Relaxed structures from a DFT study of BCl3 adsorbed on bare monoclinic ZrO2(-111)

They can include metastable forms and reference structures, such as a clean host or a free molecule. Learned potentials proposed many of the starting structures, and made any amorphous part.

A slab (BCl3O72Zr36), relaxed in r2SCAN+rVV10 with the first 36 atoms held:
112
Lattice="11.9703 0 0 -4.9808 11.1149 0 0 0 30" pbc="T T F"
O 8.003 3.232 5
O 2.352 6.937 5
O -3.298 10.642 5
O 10.682 0.442 5.446
O 5.032 4.147 5.446
O -0.619 7.852 5.446
O 4.436 0.532 5.537
O -1.214 4.237 5.537
O 5.106 7.942 5.537
O 8.232 0.659 5.926
Zr 9.528 2.347 5.899
O 2.582 4.364 5.926
Zr 3.877 6.052 5.899
O -3.069 8.069 5.926
Zr -1.773 9.757 5.899
O 1.8 2.027 6.142
O 8.12 5.732 6.142
O 2.47 9.437 6.142
Zr 3.832 2.599 6.155
Zr -1.819 6.304 6.155
Zr 4.501 10.009 6.155
Zr 6.307 0.128 6.431
Zr 0.589 0.353 6.428
Zr 0.657 3.833 6.431
Zr 6.909 4.058 6.428
Zr 6.976 7.538 6.431
Zr 1.258 7.763 6.428
O 5.876 2.143 6.948
O 0.226 5.848 6.948
O 6.546 9.553 6.948
O -0.562 2.257 7.149
O 5.758 5.962 7.149
O 0.108 9.667 7.149
O 8.593 3.098 7.498
O 2.943 6.803 7.498
O -2.708 10.508 7.498
O 3.781 2.976 8.137
O -1.879 6.658 8.135
O 4.441 10.365 8.139
O 6.697 0.22 8.512
O 1.047 3.923 8.514
O 7.365 7.618 8.513
O 0.244 0.311 8.746
O 6.563 4.015 8.739
O 0.908 7.716 8.728
Zr -0.111 5.768 9.045
Zr 6.213 9.486 9.04
Zr 5.547 2.072 9.067
O 4.247 0.474 9.172
O -1.401 4.175 9.202
O 4.925 7.877 9.202
Zr -0.274 2.308 9.319
Zr 6.034 5.997 9.299
Zr 0.394 9.712 9.281
Zr 8.616 3.571 9.501
Zr 2.959 7.326 9.495
Zr -2.683 11.032 9.521
O 9.747 1.716 9.593
O 4.1 5.434 9.632
O -1.559 9.138 9.605
Zr -2.842 7.56 9.741
Zr 8.437 0.139 9.776
Zr 2.809 3.822 9.766
O 1.781 1.902 10.08
O 8.109 5.58 10.083
O 2.437 9.309 10.059
O 7.312 1.985 10.304
O 1.65 5.693 10.29
O -4.003 9.395 10.292
O 4.527 2.896 10.668
O -1.083 6.658 10.65
O 5.223 10.324 10.66
O -0.233 2.835 11.339
O 0.414 10.263 11.295
O 6.117 6.541 11.353
O 8.947 3.664 11.647
O 3.278 7.382 11.616
O -2.381 11.053 11.648
O -3.198 7.453 11.835
O 8.079 0.057 11.872
O 2.488 3.777 11.887
Zr 7.868 5.449 12.236
Zr 1.43 1.848 12.385
O 6.505 3.929 12.353
Zr 2 5.783 12.359
Zr 2.087 9.3 12.367
Zr -3.606 9.459 12.376
Zr 7.733 2.087 12.471
Zr -1.125 7.049 12.627
O 0.902 7.604 12.586
Zr 5.222 10.68 12.628
O 0.26 0.124 12.664
Zr 4.531 3.323 12.673
Zr 5.008 7.289 12.813
O 5.787 1.583 12.905
O 0.122 5.262 12.944
Zr -0.52 11.009 12.896
O 9.772 1.527 12.997
Zr -1.201 3.535 13.005
O 6.47 8.843 12.95
O 3.885 5.493 13.236
O 3.322 1.752 13.349
O -2.322 5.535 13.289
O -1.735 9.074 13.252
O 3.977 9.128 13.335
O 0.363 2.658 13.834
O 0.993 10.092 13.796
O 6.56 6.136 13.993
Cl 8.451 3.28 14.706
B 6.43 5.504 15.155
Cl 5.331 4.066 15.384
Cl 7.157 6.099 16.638
